Relaxed point defects in Zr4N5 (C2/m)

Each is one defect in a periodic cell, named by the atoms that it adds and removes. Nearby atoms may have rearranged, and its site needn't be the most stable one. Unless it was free, the lattice is the bulk crystal's, which may come from another functional.

One interstitial Mg atom (MgN40Zr32), relaxed in r2SCAN with the lattice free:
73
Lattice="4.2619 6.4413 -6.8169 -8.5329 0.009 13.6365 10.7546 -0.0076 0.0809" pbc="T T T"
Zr 8.218 6.428 -6.02
N 12.038 6.401 -5.447
Zr 5.362 6.43 -4.687
Zr 10.662 4.764 -4.601
N 3.951 4.842 -4.255
N 9.298 6.412 -4.216
N 5.82 3.123 -2.678
N 5.647 6.429 -2.579
N 11.019 4.847 -2.542
Zr 4.272 4.778 -2.177
Zr 9.59 6.416 -2.091
Zr 9.669 3.217 -2.016
N 2.967 3.194 -1.328
N 2.918 6.415 -1.328
N 8.285 1.58 -1.239
N 8.294 4.834 -1.204
Zr 1.445 1.596 -0.835
Zr 1.402 4.811 -0.826
Zr 6.743 6.431 -0.783
Zr 6.79 3.211 -0.732
N 5.369 1.589 0.045
N 5.332 4.815 0.018
N 10.689 6.418 0.003
N 10.743 3.207 0.082
Zr 9.314 1.603 0.817
Zr 3.941 3.187 0.797
Zr 3.851 6.396 0.777
Zr 9.29 4.842 0.908
N 2.423 1.593 1.237
N 2.422 4.772 1.192
N 7.722 6.429 1.346
N 7.771 3.219 1.362
Mg 0.966 6.408 2.041
Zr 1.092 3.261 2.127
Zr 6.491 1.583 2.225
Zr 6.399 4.843 2.202
N -0.288 1.596 2.54
N 5.043 3.199 2.608
N -0.308 4.797 2.554
N 1.38 3.219 4.237
N 6.728 1.596 4.305
N 6.744 4.795 4.276
Zr -0.064 1.602 4.619
Zr 0.031 4.88 4.598
Zr 5.324 3.198 4.716
Zr 5.399 6.415 4.801
N -1.348 3.218 5.494
N -1.31 6.432 5.485
N 4 1.597 5.582
N 4.038 4.794 5.625
Zr -2.889 1.577 6.035
Zr 2.484 3.2 6.034
Zr -2.839 4.823 5.96
Zr 2.512 6.416 6.087
N 1.054 1.591 6.827
N 6.439 3.208 6.848
N 1.071 4.825 6.818
N 6.475 6.423 6.893
Zr -0.348 3.23 7.569
Zr 5.008 1.584 7.695
Zr 4.996 4.81 7.705
N -1.873 4.838 8.033
N -1.885 1.572 8.098
N 3.458 3.205 8.161
Zr -3.256 3.201 8.859
Zr 2.171 1.593 9.036
N -4.647 1.638 9.352
N 0.589 0.059 9.52
N 0.577 3.114 9.516
Zr -1.07 1.588 10.248
N -2.717 0.091 10.987
N 2.528 1.605 11.11
Zr -4.288 1.585 11.378
